Relaxed structures: LaTa2Fe3

Films of LaTa2Fe3 with (110) faces were cut to different thicknesses. Each has the bulk's composition, and bare surfaces. Indices refer to the conventional cell of the ordered crystal (P4/mmm). The in-plane lattice was held at the bulk's, and all atoms relaxed.

LaTa2Fe3 (P4/mmm), relaxed in PBEsol:
{"group": "P4/mmm", "cell": {"a": 3.033, "c": 10.179}, "sites": [["Fe", "1d", 0.5, 0.5, 0.5], ["Fe", "2h", 0.5, 0.5, 0.2214], ["La", "1a", 0, 0, 0], ["Ta", "2g", 0, 0, 0.3466]]}

The (110) surface of LaTa2Fe3 (P4/mmm), 4.3 Å film, spin-polarized, relaxed in r2SCAN (doubtful: the cells may be in different spin or electronic states, so their differences needn't come from the stated change):
12
Lattice="10.3099 0 0 0 4.3214 0 0 0 15.1447" pbc="T T F"
La 0 2.161 5.983
Ta 3.646 2.161 6.409
Ta 6.664 2.161 6.409
Fe 5.155 0 6.76
Fe 2.198 0 6.862
Fe 8.112 0 6.862
Fe 2.198 2.161 8.283
Fe 8.112 2.161 8.283
Fe 5.155 2.161 8.385
Ta 3.646 0 8.735
Ta 6.664 0 8.735
La 0 0 9.161

The (110) surface of LaTa2Fe3 (P4/mmm), 4.3 Å film, spin-polarized, relaxed in PBEsol:
12
Lattice="10.1787 0 0 0 4.2893 0 0 0 15.1447" pbc="T T F"
La 0 2.145 6.076
Ta 3.626 2.145 6.452
Ta 6.553 2.145 6.452
Fe 5.089 0 6.759
Fe 2.146 0 6.929
Fe 8.032 0 6.929
Fe 2.146 2.145 8.216
Fe 8.032 2.145 8.216
Fe 5.089 2.145 8.385
Ta 3.626 0 8.693
Ta 6.553 0 8.693
La 0 0 9.069

The (110) surface of LaTa2Fe3 (P4/mmm), 4.3 Å film, spin-polarized, relaxed in r2SCAN+rVV10 (doubtful: the cells may be in different spin or electronic states, so their differences needn't come from the stated change):
12
Lattice="10.2671 0 0 0 4.3066 0 0 0 15.1447" pbc="T T F"
La 0 2.153 5.981
Ta 3.631 2.153 6.409
Ta 6.636 2.153 6.409
Fe 5.134 0 6.761
Fe 2.183 0 6.864
Fe 8.085 0 6.864
Fe 2.183 2.153 8.281
Fe 8.085 2.153 8.281
Fe 5.134 2.153 8.383
Ta 3.631 0 8.736
Ta 6.636 0 8.736
La 0 0 9.164

The (110) surface of LaTa2Fe3 (P4/mmm), 6.4 Å film, spin-polarized, relaxed in r2SCAN (doubtful: the cells may be in different spin or electronic states, so their differences needn't come from the stated change):
18
Lattice="10.3099 0 0 0 4.3214 0 0 0 17.2895" pbc="T T F"
La 0 2.161 5.82
Fe 2.183 0 6.529
Fe 8.127 0 6.529
Ta 3.626 2.161 6.483
Ta 6.684 2.161 6.483
Fe 5.155 0 6.612
La 0 0 8.645
Ta 3.598 0 8.645
Ta 6.712 0 8.645
Fe 2.279 2.161 8.645
Fe 5.155 2.161 8.645
Fe 8.031 2.161 8.645
Fe 5.155 0 10.678
Fe 2.183 0 10.761
Fe 8.127 0 10.761
Ta 3.626 2.161 10.806
Ta 6.684 2.161 10.806
La 0 2.161 11.469

The (110) surface of LaTa2Fe3 (P4/mmm), 6.4 Å film, spin-polarized, relaxed in PBEsol:
18
Lattice="10.1787 0 0 0 4.2893 0 0 0 17.2895" pbc="T T F"
La 0 2.145 5.911
Ta 3.543 2.145 6.52
Ta 6.636 2.145 6.52
Fe 2.116 0 6.677
Fe 5.089 0 6.712
Fe 8.063 0 6.677
La 0 0 8.645
Ta 3.549 0 8.645
Ta 6.63 0 8.645
Fe 2.26 2.145 8.645
Fe 5.089 2.145 8.645
Fe 7.919 2.145 8.645
Fe 2.116 0 10.613
Fe 5.089 0 10.578
Fe 8.063 0 10.613
Ta 3.543 2.145 10.769
Ta 6.636 2.145 10.769
La 0 2.145 11.379

The (110) surface of LaTa2Fe3 (P4/mmm), 6.4 Å film, spin-polarized, relaxed in r2SCAN+rVV10 (doubtful: the cells may be in different spin or electronic states, so their differences needn't come from the stated change):
18
Lattice="10.2671 0 0 0 4.3066 0 0 0 17.2895" pbc="T T F"
La 0 2.153 5.83
Fe 2.166 0 6.54
Fe 8.101 0 6.54
Ta 3.608 2.153 6.484
Ta 6.659 2.153 6.484
Fe 5.134 0 6.618
La 0 0 8.645
Ta 3.581 0 8.645
Ta 6.686 0 8.645
Fe 2.261 2.153 8.645
Fe 5.134 2.153 8.645
Fe 8.007 2.153 8.645
Fe 2.166 0 10.75
Fe 5.134 0 10.672
Fe 8.101 0 10.75
Ta 3.608 2.153 10.806
Ta 6.659 2.153 10.806
La 0 2.153 11.459

The (110) surface of LaTa2Fe3 (P4/mmm), 8.6 Å film, spin-polarized, relaxed in r2SCAN (doubtful: the cells may be in different spin or electronic states, so their differences needn't come from the stated change):
24
Lattice="10.3099 0 0 0 4.3214 0 0 0 19.4342" pbc="T T F"
La 0 2.161 5.713
Ta 3.636 2.161 6.448
Ta 6.674 2.161 6.448
Fe 2.211 0 6.492
Fe 8.099 0 6.492
Fe 5.155 0 6.594
La 0 0 8.532
Fe 2.243 2.161 8.506
Fe 8.067 2.161 8.506
Ta 3.587 0 8.642
Ta 6.722 0 8.642
Fe 5.155 2.161 8.55
Ta 3.587 2.161 10.792
Ta 6.722 2.161 10.792
Fe 2.243 0 10.929
Fe 5.155 0 10.884
Fe 8.067 0 10.929
La 0 2.161 10.903
Fe 5.155 2.161 12.841
Fe 2.211 2.161 12.942
Fe 8.099 2.161 12.942
Ta 3.636 0 12.987
Ta 6.674 0 12.987
La 0 0 13.721

The (110) surface of LaTa2Fe3 (P4/mmm), 8.6 Å film, spin-polarized, relaxed in PBEsol:
24
Lattice="10.1787 0 0 0 4.2893 0 0 0 19.4342" pbc="T T F"
La 0 2.145 5.852
Ta 3.546 2.145 6.525
Ta 6.633 2.145 6.525
Fe 2.165 0 6.674
Fe 5.089 0 6.74
Fe 8.013 0 6.674
La 0 0 8.546
Fe 2.218 2.145 8.559
Fe 5.089 2.145 8.632
Fe 7.961 2.145 8.559
Ta 3.527 0 8.656
Ta 6.652 0 8.656
Fe 5.089 0 10.802
Ta 3.527 2.145 10.778
Ta 6.652 2.145 10.778
Fe 2.218 0 10.875
Fe 7.961 0 10.875
La 0 2.145 10.888
Fe 5.089 2.145 12.694
Fe 2.165 2.145 12.76
Fe 8.013 2.145 12.76
Ta 3.546 0 12.91
Ta 6.633 0 12.91
La 0 0 13.582

The (110) surface of LaTa2Fe3 (P4/mmm), 8.6 Å film, spin-polarized, relaxed in r2SCAN+rVV10 (doubtful: the cells may be in different spin or electronic states, so their differences needn't come from the stated change):
24
Lattice="10.2671 0 0 0 4.3066 0 0 0 19.4342" pbc="T T F"
La 0 2.153 5.734
Fe 2.192 0 6.499
Fe 8.075 0 6.499
Ta 3.618 2.153 6.462
Ta 6.649 2.153 6.462
Fe 5.134 0 6.609
La 0 0 8.54
Fe 2.228 2.153 8.522
Fe 8.04 2.153 8.522
Ta 3.569 0 8.648
Ta 6.698 0 8.648
Fe 5.134 2.153 8.567
Ta 3.569 2.153 10.786
Ta 6.698 2.153 10.786
Fe 2.228 0 10.912
Fe 5.134 0 10.868
Fe 8.04 0 10.912
La 0 2.153 10.894
Fe 5.134 2.153 12.825
Fe 2.192 2.153 12.935
Fe 8.075 2.153 12.935
Ta 3.618 0 12.972
Ta 6.649 0 12.972
La 0 0 13.701
